Relaxed point defects in BeTe (P63mc)

Each is one defect in a periodic cell, named by the atoms that it adds and removes. Nearby atoms may have rearranged, and its site needn't be the most stable one. Unless it was free, the lattice is the bulk crystal's, which may come from another functional.

Sb in place of one Te atom (Be24SbTe23, charge +1), relaxed in HSE06:
48
Lattice="7.9429 0 -6.5603 -3.9714 6.8787 -6.5603 3.9714 6.8787 6.5603" pbc="T T T"
Be 4.007 4.576 -9.838
Be 5.904 7.956 -9.8
Be 1.894 7.97 -9.737
Te 3.99 4.591 -7.399
Te 2.001 8.039 -7.363
Te 5.964 8.015 -7.378
Be 4.001 2.3 -6.585
Be -1.97 5.742 -6.567
Be 2.012 5.724 -6.559
Be 5.976 5.735 -6.552
Be 4.016 9.208 -6.548
Sb 8.074 2.372 -4.194
Te 4.053 2.33 -4.138
Te -1.95 5.719 -4.124
Te 2.003 5.743 -4.12
Te 5.965 5.776 -4.109
Te -0.026 9.192 -4.128
Te 3.973 9.218 -4.115
Te 7.956 9.178 -4.119
Te 6.023 12.656 -4.129
Be 0.015 4.572 -3.297
Be 3.985 4.621 -3.279
Be 1.969 8.025 -3.266
Be 5.956 8.052 -3.277
Be 3.972 11.485 -3.262
Be 7.867 4.579 -3.245
Te 2.014 1.145 -0.863
Te 0.005 4.6 -0.867
Te 9.951 8.031 -0.851
Te 3.984 4.603 -0.841
Te 7.945 4.615 -0.821
Te 1.989 8.03 -0.828
Te 5.977 8.029 -0.836
Te 0.013 11.469 -0.84
Te 3.983 11.475 -0.835
Be 0.041 2.318 -0.019
Be 3.971 2.323 -0.009
Be 1.989 5.729 -0.02
Be 5.966 5.744 0.003
Be 9.958 5.75 -0.014
Be 0.01 9.182 0.001
Be 3.996 9.175 -0.014
Te 1.986 5.705 2.427
Te 5.98 5.743 2.445
Te 4.013 9.153 2.425
Be 3.961 4.584 3.286
Be 1.984 8.012 3.278
Be 5.976 8.012 3.279

Sb in place of one Te atom (Be24SbTe23, atomic moments summing to 0.6 μB), loosely relaxed in HSE06:
48
Lattice="7.9429 0 -6.5603 -3.9714 6.8787 -6.5603 3.9714 6.8787 6.5603" pbc="T T T"
Be 3.987 4.583 -9.839
Be 1.983 8.023 -9.798
Be 5.909 7.989 -9.821
Te 3.972 4.581 -7.391
Te 1.986 8.03 -7.376
Te 5.956 8.016 -7.379
Be 1.99 5.728 -6.559
Be 5.959 5.731 -6.552
Be 7.938 9.169 -6.555
Be 7.943 2.295 -6.549
Be 3.984 9.18 -6.548
Sb 8.003 2.332 -4.154
Te 4.012 2.309 -4.121
Te -1.97 5.718 -4.118
Te 1.989 5.735 -4.114
Te 5.952 5.754 -4.107
Te -0.025 9.175 -4.113
Te 3.965 9.198 -4.103
Te 7.944 9.173 -4.109
Te 5.986 12.637 -4.117
Be 2.005 1.14 -3.279
Be 0.001 4.579 -3.285
Be 3.976 4.601 -3.277
Be 7.893 4.565 -3.262
Be 1.971 8.028 -3.277
Be 5.949 8.035 -3.28
Be 3.976 11.483 -3.273
Te 1.984 1.141 -0.846
Te -0.01 4.585 -0.847
Te 3.967 4.589 -0.829
Te 7.934 4.591 -0.817
Te 1.98 8.022 -0.83
Te 5.952 8.025 -0.832
Te 9.925 8.023 -0.849
Te -0.007 11.461 -0.831
Te 3.969 11.464 -0.83
Be 3.959 2.296 0.001
Be 1.972 5.723 -0.006
Be 5.954 5.731 0.003
Be 9.926 5.739 -0.003
Be 3.97 9.169 0.001
Be 7.948 9.166 -0.008
Be 1.981 12.611 -0.002
Te 1.976 5.713 2.441
Te 5.961 5.735 2.449
Te 3.992 9.159 2.446
Be 3.959 4.582 3.283
Be 1.983 8.01 3.274

Sb in place of one Te atom (Be24SbTe23, charge +3), relaxed in HSE06:
48
Lattice="7.9429 0 -6.5603 -3.9714 6.8787 -6.5603 3.9714 6.8787 6.5603" pbc="T T T"
Be 1.905 7.984 -9.82
Te 3.977 4.583 -7.387
Te 2.025 8.045 -7.395
Te 5.952 8.052 -7.422
Be 3.989 2.301 -6.566
Be -1.937 5.724 -6.572
Be 2.016 5.735 -6.572
Be 5.962 5.749 -6.584
Be 4.012 9.216 -6.545
Te 3.996 2.32 -4.114
Sb 7.976 2.369 -4.073
Te -1.963 5.704 -4.103
Te 1.983 5.744 -4.102
Te 5.947 5.787 -4.129
Te 0.009 9.204 -4.132
Te 3.972 9.208 -4.111
Te 7.938 9.171 -4.107
Te 5.98 12.634 -4.126
Be 0.018 4.54 -3.288
Be 3.969 4.609 -3.292
Be 7.88 4.621 -3.263
Be -1.94 7.958 -3.333
Be 1.985 8.019 -3.278
Be 5.939 8.045 -3.272
Be 7.943 11.449 -3.285
Be 0.002 11.463 -3.274
Be 3.949 11.471 -3.269
Te 2.037 1.138 -0.827
Te 0.021 4.589 -0.777
Te 3.992 4.612 -0.84
Te 7.945 4.612 -0.826
Te 1.992 8.036 -0.837
Te 5.966 8.04 -0.831
Te 9.942 8.037 -0.807
Te 0.018 11.478 -0.822
Te 3.998 11.464 -0.832
Be 0.07 2.258 -0.072
Be 4.017 2.333 -0.026
Be 9.96 5.742 -0.012
Be 2.026 5.754 -0.004
Be 5.978 5.76 -0.008
Be 0.036 9.198 -0.016
Be 4 9.181 -0.007
Te 5.973 5.742 2.437
Te 3.994 9.153 2.447
Te 1.999 5.721 2.453
Be 1.982 8.007 3.265
Be 5.95 7.997 3.276

Sb in place of one Te atom (Be24SbTe23, charge +2, atomic moments summing to 0.6 μB), loosely relaxed in HSE06:
48
Lattice="7.9429 0 -6.5603 -3.9714 6.8787 -6.5603 3.9714 6.8787 6.5603" pbc="T T T"
Be 1.918 7.987 -9.794
Te 3.988 4.582 -7.395
Te 2.019 8.032 -7.39
Te 5.963 8.035 -7.41
Be 4 2.298 -6.57
Be -1.944 5.725 -6.568
Be 2.02 5.727 -6.56
Be 5.975 5.74 -6.57
Be 5.996 12.617 -6.565
Be 4.014 9.204 -6.542
Te 4.019 2.319 -4.126
Sb 7.996 2.362 -4.126
Te -1.954 5.705 -4.116
Te 1.992 5.735 -4.11
Te 5.963 5.768 -4.127
Te 0.004 9.19 -4.131
Te 3.981 9.203 -4.111
Te 7.947 9.167 -4.116
Te 6 12.638 -4.126
Be 0.016 4.542 -3.279
Be 3.976 4.605 -3.283
Be -1.963 7.955 -3.296
Be 1.984 8.013 -3.273
Be 5.949 8.034 -3.271
Be 7.957 11.446 -3.279
Be 0 11.454 -3.272
Be 3.962 11.471 -3.265
Be 7.887 4.598 -3.246
Te 2.038 1.133 -0.845
Te 0.022 4.582 -0.809
Te 3.994 4.602 -0.843
Te 7.953 4.607 -0.822
Te 2 8.026 -0.838
Te 5.977 8.027 -0.835
Te 9.947 8.025 -0.83
Te 0.022 11.468 -0.834
Te 3.997 11.462 -0.836
Be 0.066 2.259 -0.038
Be 4.01 2.322 -0.013
Be 2.02 5.739 -0.004
Be 5.98 5.746 0.001
Be 0.035 9.187 -0.006
Be 4.006 9.174 -0.008
Te 2.002 5.712 2.441
Te 5.979 5.736 2.439
Te 4.005 9.146 2.435
Be 1.983 8.003 3.274
Be 5.966 7.998 3.28
